Relaxed structures from a DFT study of AlMe2Cl adsorbed on hydroxylated tetragonal SrTiO3(001), SrO-ended, with 3.3 OH that bridge two Sr and 3.3 lattice OH per nm²

They can include metastable forms and reference structures, such as a clean host or a free molecule. Learned potentials proposed many of the starting structures, and made any amorphous part.

A slab (AlC2ClH22O64Sr24Ti16), relaxed in r2SCAN+rVV10 with the first 52 atoms held:
130
Lattice="11.0046 0 0 0 11.0046 0 0 0 34" pbc="T T F"
H 7.202 3.811 5.001
H 1.052 4.454 5.002
H 1.699 9.312 5
H 6.559 9.95 5.001
O 7.132 3.881 5.954
O 1.125 4.382 5.954
O 1.627 9.383 5.953
O 6.628 9.88 5.954
H 8.071 2.937 6.75
H 2.567 8.441 6.75
H 5.689 10.823 6.749
H 0.185 5.322 6.752
O 5.189 0.32 7.47
O 8.568 2.433 7.471
O 10.689 5.822 7.472
O 3.065 7.939 7.47
Sr 2.659 0.046 7.571
O 10.838 0.168 7.592
O 2.918 2.586 7.591
Sr 0.096 2.71 7.569
Sr 5.461 2.849 7.569
Sr 2.797 5.41 7.571
Sr 8.16 5.549 7.572
O 5.336 5.67 7.591
O 8.421 8.091 7.593
Sr 5.598 8.211 7.57
Sr 10.963 8.352 7.569
Sr 8.299 10.91 7.571
O 6.912 4.096 9.231
O 1.341 4.164 9.23
O 1.41 9.598 9.231
O 6.843 9.667 9.232
Ti 10.989 0.018 9.427
O 6.875 1.38 9.446
Ti 2.769 2.735 9.428
O 9.629 4.127 9.438
Ti 5.487 5.519 9.428
O 1.373 6.882 9.445
Ti 8.273 8.237 9.431
O 4.128 9.629 9.438
Ti 5.491 0.014 9.511
O 1.373 1.379 9.488
Ti 8.268 2.739 9.513
O 4.128 4.127 9.488
Ti 10.993 5.516 9.513
O 6.875 6.882 9.488
Ti 2.765 8.243 9.513
O 9.63 9.63 9.49
O 4.135 1.363 9.721
O 9.615 1.387 9.721
O 4.112 6.889 9.72
O 9.636 6.866 9.723
Sr 2.735 0.048 11.437
Sr 5.472 2.802 11.436
O 2.568 2.89 11.433
O 8.128 2.885 11.403
O 0.166 5.371 11.424
O 5.654 5.351 11.412
Sr 2.781 5.451 11.428
Sr 8.202 5.533 11.437
Sr 5.554 8.225 11.427
Sr 10.959 8.271 11.438
O 2.592 8.42 11.438
O 8.116 8.438 11.434
O 5.63 10.837 11.424
Sr 0.034 2.739 11.453
O 0.169 10.838 11.499
Sr 8.265 10.972 11.454
O 4.112 6.893 13.134
O 4.121 1.358 13.152
O 9.649 1.356 13.205
O 9.645 6.883 13.153
O 6.871 1.388 13.322
O 4.117 4.138 13.33
O 9.624 4.133 13.332
O 6.865 6.892 13.331
Ti 5.509 0.03 13.357
Ti 10.995 0.012 13.387
O 1.37 1.359 13.45
Ti 2.754 2.761 13.443
Ti 8.248 2.755 13.352
Ti 5.475 5.532 13.4
Ti 10.975 5.496 13.357
O 1.373 6.875 13.446
Ti 2.753 8.253 13.351
Ti 8.246 8.254 13.443
O 9.65 9.634 13.448
O 4.136 9.631 13.453
O 1.324 4.148 13.638
O 6.905 4.105 13.564
O 6.862 9.687 13.638
O 1.417 9.593 13.675
Sr 2.766 0.126 15.249
O 5.363 5.641 15.248
Sr 10.883 8.243 15.249
O 8.474 2.527 15.269
O 2.96 2.65 15.265
Sr 5.474 2.894 15.313
Sr 2.817 5.399 15.295
Sr 8.117 5.534 15.312
O 8.357 8.049 15.265
Sr 5.604 8.187 15.294
O 5.274 0.383 15.373
O 10.63 5.739 15.375
O 3.09 7.912 15.397
O 10.913 0.093 15.466
Sr 0.057 2.723 15.452
Sr 8.282 10.944 15.457
H 2.549 8.455 16.011
H 8.007 3.001 16.066
H 0.187 5.321 16.121
H 5.685 10.82 16.119
O 7.159 3.853 16.91
O 1.177 4.519 16.907
O 1.563 9.447 16.862
O 6.477 9.827 16.909
Al 0.196 10.812 17.221
H 1.589 2.09 17.741
H 1.863 9.158 17.729
H 7.426 3.583 17.793
H 8.914 9.425 17.755
Cl 9.5 1.509 17.878
H 1.047 4.468 17.856
H 6.517 9.964 17.858
H 2.631 0.701 17.997
C 1.582 1.033 18.032
H 10.3 8.373 17.982
C 9.976 9.424 18.029
H 1.33 1.055 19.1
H 9.971 9.666 19.101

A slab (AlC2ClH22O64Sr24Ti16), relaxed in r2SCAN+rVV10 with the first 52 atoms held:
130
Lattice="11.0046 0 0 0 11.0046 0 0 0 34" pbc="T T F"
H 7.202 3.811 5.001
H 1.052 4.454 5.002
H 1.699 9.312 5
H 6.559 9.95 5.001
O 7.132 3.881 5.954
O 1.125 4.382 5.954
O 1.627 9.383 5.953
O 6.628 9.88 5.954
H 8.071 2.937 6.75
H 2.567 8.441 6.75
H 5.689 10.823 6.749
H 0.185 5.322 6.752
O 5.189 0.32 7.47
O 8.568 2.433 7.471
O 10.689 5.822 7.472
O 3.065 7.939 7.47
Sr 2.659 0.046 7.571
O 10.838 0.168 7.592
O 2.918 2.586 7.591
Sr 0.096 2.71 7.569
Sr 5.461 2.849 7.569
Sr 2.797 5.41 7.571
Sr 8.16 5.549 7.572
O 5.336 5.67 7.591
O 8.421 8.091 7.593
Sr 5.598 8.211 7.57
Sr 10.963 8.352 7.569
Sr 8.299 10.91 7.571
O 6.912 4.096 9.231
O 1.341 4.164 9.23
O 1.41 9.598 9.231
O 6.843 9.667 9.232
Ti 10.989 0.018 9.427
O 6.875 1.38 9.446
Ti 2.769 2.735 9.428
O 9.629 4.127 9.438
Ti 5.487 5.519 9.428
O 1.373 6.882 9.445
Ti 8.273 8.237 9.431
O 4.128 9.629 9.438
Ti 5.491 0.014 9.511
O 1.373 1.379 9.488
Ti 8.268 2.739 9.513
O 4.128 4.127 9.488
Ti 10.993 5.516 9.513
O 6.875 6.882 9.488
Ti 2.765 8.243 9.513
O 9.63 9.63 9.49
O 4.135 1.363 9.721
O 9.615 1.387 9.721
O 4.112 6.889 9.72
O 9.636 6.866 9.723
Sr 2.7 0.03 11.429
Sr 0.051 2.719 11.437
Sr 5.475 2.803 11.428
O 2.596 2.907 11.412
O 8.088 2.886 11.424
O 0.125 5.373 11.403
O 5.683 5.368 11.433
Sr 2.784 5.452 11.436
Sr 5.519 8.206 11.436
O 2.623 8.427 11.423
O 0.136 10.826 11.434
O 5.661 10.843 11.439
Sr 8.301 10.989 11.439
Sr 8.22 5.514 11.454
Sr 10.995 8.288 11.453
O 8.083 8.425 11.499
O 4.14 1.367 13.135
O 9.612 1.377 13.154
O 4.131 6.9 13.152
O 9.607 6.904 13.206
O 1.386 1.367 13.333
O 4.134 4.121 13.331
O 9.632 4.129 13.333
O 1.38 6.874 13.321
Ti 0.01 -0.001 13.444
O 6.879 1.386 13.447
Ti 2.783 2.72 13.4
Ti 8.283 2.756 13.358
Ti 0.006 5.495 13.353
Ti 5.503 5.493 13.444
Ti 2.745 8.221 13.358
Ti 8.267 8.241 13.388
O 9.605 9.631 13.449
Ti 5.502 11.002 13.352
O 6.881 6.901 13.45
O 4.116 9.634 13.453
O 6.928 4.112 13.637
O 1.346 4.155 13.567
O 1.39 9.577 13.638
O 6.835 9.672 13.678
O 2.889 2.617 15.249
Sr 8.376 0.013 15.251
Sr 2.649 0.068 15.295
O 10.9 0.208 15.266
Sr 0.139 2.719 15.314
Sr 5.437 2.856 15.296
Sr 2.78 5.36 15.316
O 5.293 5.607 15.265
O 10.786 5.735 15.269
Sr 5.489 8.129 15.251
O 5.163 0.345 15.397
O 8.63 2.521 15.375
O 2.98 7.874 15.374
Sr 8.199 5.533 15.451
O 8.344 8.165 15.466
Sr 10.976 8.315 15.457
H 5.703 10.805 16.011
H 8.066 2.938 16.119
H 0.246 5.26 16.066
H 2.567 8.44 16.119
O 7.076 3.737 16.908
O 1.092 4.404 16.912
O 1.773 9.433 16.909
O 6.691 9.816 16.862
Al 8.055 8.45 17.221
H 6.66 6.167 17.742
H 6.395 10.107 17.73
H 0.824 4.671 17.795
H 10.344 9.827 17.764
H 7.216 3.781 17.856
Cl 9.754 6.745 17.879
H 1.733 9.297 17.857
C 6.667 7.225 18.028
H 5.618 7.558 17.989
C 9.281 9.833 18.033
H 8.961 10.885 17.983
H 6.915 7.207 19.098
H 9.28 9.592 19.105

A slab (AlC2ClH22O64Sr24Ti16), relaxed in r2SCAN+rVV10 with the first 52 atoms held:
130
Lattice="11.0046 0 0 0 11.0046 0 0 0 34" pbc="T T F"
H 7.202 3.811 5.001
H 1.052 4.454 5.002
H 1.699 9.312 5
H 6.559 9.95 5.001
O 7.132 3.881 5.954
O 1.125 4.382 5.954
O 1.627 9.383 5.953
O 6.628 9.88 5.954
H 8.071 2.937 6.75
H 2.567 8.441 6.75
H 5.689 10.823 6.749
H 0.185 5.322 6.752
O 5.189 0.32 7.47
O 8.568 2.433 7.471
O 10.689 5.822 7.472
O 3.065 7.939 7.47
Sr 2.659 0.046 7.571
O 10.838 0.168 7.592
O 2.918 2.586 7.591
Sr 0.096 2.71 7.569
Sr 5.461 2.849 7.569
Sr 2.797 5.41 7.571
Sr 8.16 5.549 7.572
O 5.336 5.67 7.591
O 8.421 8.091 7.593
Sr 5.598 8.211 7.57
Sr 10.963 8.352 7.569
Sr 8.299 10.91 7.571
O 6.912 4.096 9.231
O 1.341 4.164 9.23
O 1.41 9.598 9.231
O 6.843 9.667 9.232
Ti 10.989 0.018 9.427
O 6.875 1.38 9.446
Ti 2.769 2.735 9.428
O 9.629 4.127 9.438
Ti 5.487 5.519 9.428
O 1.373 6.882 9.445
Ti 8.273 8.237 9.431
O 4.128 9.629 9.438
Ti 5.491 0.014 9.511
O 1.373 1.379 9.488
Ti 8.268 2.739 9.513
O 4.128 4.127 9.488
Ti 10.993 5.516 9.513
O 6.875 6.882 9.488
Ti 2.765 8.243 9.513
O 9.63 9.63 9.49
O 4.135 1.363 9.721
O 9.615 1.387 9.721
O 4.112 6.889 9.72
O 9.636 6.866 9.723
Sr 2.68 0.046 11.423
Sr 0.04 2.72 11.43
Sr 5.466 2.809 11.439
O 2.605 2.912 11.41
O 8.103 2.893 11.425
O 0.14 5.363 11.409
O 5.67 5.377 11.431
Sr 2.779 5.457 11.44
Sr 5.521 8.198 11.445
Sr 10.989 8.304 11.436
O 2.665 8.432 11.433
O 0.122 10.843 11.42
Sr 8.299 10.985 11.447
Sr 8.207 5.52 11.453
O 8.096 8.411 11.488
O 5.629 10.808 11.451
O 4.122 1.323 13.165
O 9.615 1.367 13.185
O 4.116 6.91 13.188
O 9.644 6.902 13.169
O 1.367 1.415 13.296
O 4.14 4.109 13.31
O 9.648 4.113 13.328
Ti 10.964 5.495 13.347
O 1.373 6.895 13.341
Ti 5.508 0 13.36
Ti 10.996 0.03 13.436
O 6.882 1.375 13.372
Ti 2.763 2.756 13.401
Ti 8.256 2.76 13.364
O 6.896 6.874 13.445
Ti 2.727 8.241 13.355
Ti 8.242 8.246 13.39
Ti 5.472 5.528 13.451
O 1.422 9.627 13.521
O 9.628 9.623 13.457
O 6.93 4.098 13.643
O 1.361 4.182 13.599
O 4.144 9.616 13.625
O 6.871 9.633 13.64
Sr 2.72 0.105 15.209
O 2.899 2.608 15.248
Sr 10.989 8.283 15.237
O 0.058 0.163 15.272
Sr 0.131 2.708 15.303
Sr 5.431 2.883 15.32
Sr 2.75 5.39 15.339
O 5.249 5.589 15.251
O 10.697 5.754 15.31
Sr 8.27 10.995 15.311
O 5.523 0.399 15.407
O 8.619 2.49 15.371
O 2.591 7.914 15.443
O 8.405 8.085 15.418
Sr 5.544 8.199 15.42
Sr 8.082 5.529 15.49
H 8.09 2.897 16.14
H 0.174 5.278 16.077
H 3.018 8.522 16.105
H 5.197 10.815 16.117
O 3.955 9.687 16.82
O 7.079 3.696 16.907
O 1.068 4.387 16.909
O 7.148 9.634 17.118
Al 8.461 8.341 17.207
H 9.867 10.784 17.491
H 10.974 9.458 17.711
C 9.904 9.716 17.736
H 7.049 3.967 17.827
H 0.895 4.543 17.839
H 10.617 6.869 17.847
H 3.97 9.537 17.768
H 9.248 5.765 17.897
Cl 6.472 6.909 17.887
H 6.583 9.778 17.879
C 9.533 6.818 18.024
H 9.671 9.676 18.814
H 9.413 6.989 19.102

A slab (AlC2ClH22O64Sr24Ti16), relaxed in r2SCAN+rVV10 with the first 52 atoms held:
130
Lattice="11.0046 0 0 0 11.0046 0 0 0 34" pbc="T T F"
H 7.202 3.811 5.001
H 1.052 4.454 5.002
H 1.699 9.312 5
H 6.559 9.95 5.001
O 7.132 3.881 5.954
O 1.125 4.382 5.954
O 1.627 9.383 5.953
O 6.628 9.88 5.954
H 8.071 2.937 6.75
H 2.567 8.441 6.75
H 5.689 10.823 6.749
H 0.185 5.322 6.752
O 5.189 0.32 7.47
O 8.568 2.433 7.471
O 10.689 5.822 7.472
O 3.065 7.939 7.47
Sr 2.659 0.046 7.571
O 10.838 0.168 7.592
O 2.918 2.586 7.591
Sr 0.096 2.71 7.569
Sr 5.461 2.849 7.569
Sr 2.797 5.41 7.571
Sr 8.16 5.549 7.572
O 5.336 5.67 7.591
O 8.421 8.091 7.593
Sr 5.598 8.211 7.57
Sr 10.963 8.352 7.569
Sr 8.299 10.91 7.571
O 6.912 4.096 9.231
O 1.341 4.164 9.23
O 1.41 9.598 9.231
O 6.843 9.667 9.232
Ti 10.989 0.018 9.427
O 6.875 1.38 9.446
Ti 2.769 2.735 9.428
O 9.629 4.127 9.438
Ti 5.487 5.519 9.428
O 1.373 6.882 9.445
Ti 8.273 8.237 9.431
O 4.128 9.629 9.438
Ti 5.491 0.014 9.511
O 1.373 1.379 9.488
Ti 8.268 2.739 9.513
O 4.128 4.127 9.488
Ti 10.993 5.516 9.513
O 6.875 6.882 9.488
Ti 2.765 8.243 9.513
O 9.63 9.63 9.49
O 4.135 1.363 9.721
O 9.615 1.387 9.721
O 4.112 6.889 9.72
O 9.636 6.866 9.723
Sr 0.017 2.714 11.429
Sr 5.486 2.793 11.445
O 8.078 2.89 11.405
O 5.632 5.34 11.437
O 0.186 5.384 11.431
Sr 2.79 5.498 11.427
Sr 8.2 5.534 11.433
Sr 5.567 8.222 11.444
Sr 10.965 8.3 11.444
O 2.558 8.362 11.438
O 8.111 8.406 11.427
O 0.178 10.868 11.434
O 5.637 10.886 11.417
Sr 8.292 10.948 11.433
Sr 2.714 0.016 11.451
O 2.618 2.906 11.481
O 9.6 1.364 13.148
O 9.614 6.821 13.155
O 4.057 6.85 13.162
O 4.087 1.38 13.257
Ti 2.747 2.786 13.347
Ti 8.275 2.754 13.327
O 9.641 4.064 13.279
O 6.859 6.91 13.345
O 4.145 9.618 13.298
Ti 5.536 0.026 13.353
O 1.371 1.419 13.432
O 6.843 1.399 13.354
Ti 0.005 5.521 13.375
Ti 5.505 5.536 13.447
Ti 8.313 8.222 13.442
Ti 2.805 8.303 13.374
O 9.652 9.605 13.352
O 4.149 4.092 13.458
Ti 11.001 10.998 13.453
O 6.921 4.114 13.625
O 1.402 4.17 13.574
O 1.306 6.892 13.599
O 1.431 9.623 13.637
O 6.869 9.683 13.611
Sr 10.995 2.72 15.186
Sr 2.718 0.081 15.338
O 10.806 0.141 15.267
O 5.256 0.252 15.323
O 8.504 2.431 15.348
Sr 5.475 2.825 15.326
O 10.583 5.285 15.348
Sr 8.119 5.539 15.332
Sr 2.857 5.612 15.296
O 5.402 5.738 15.27
O 8.433 8.08 15.28
Sr 5.678 8.262 15.348
Sr 8.318 10.91 15.305
O 3.183 8.132 15.362
O 2.771 2.731 15.54
Sr 0.052 8.366 15.461
H 8.046 2.941 16.101
H 0.155 5.711 16.085
H 2.634 8.549 16.113
H 5.75 10.808 16.098
O 1.107 6.515 16.84
O 7.147 3.866 16.901
O 1.709 9.517 16.895
O 6.675 9.95 16.934
Al 2.675 2.914 17.298
H 4.638 4.727 17.512
H 0.316 1.766 17.73
H 0.124 3.544 17.777
H 1.075 6.486 17.797
H 1.86 9.453 17.839
H 7.142 3.744 17.852
H 6.48 10.128 17.856
Cl 3.867 1.189 18.048
C 0.814 2.714 17.983
C 3.664 4.505 17.969
H 3.101 5.445 18.007
H 3.884 4.261 19.015
H 0.904 2.694 19.074
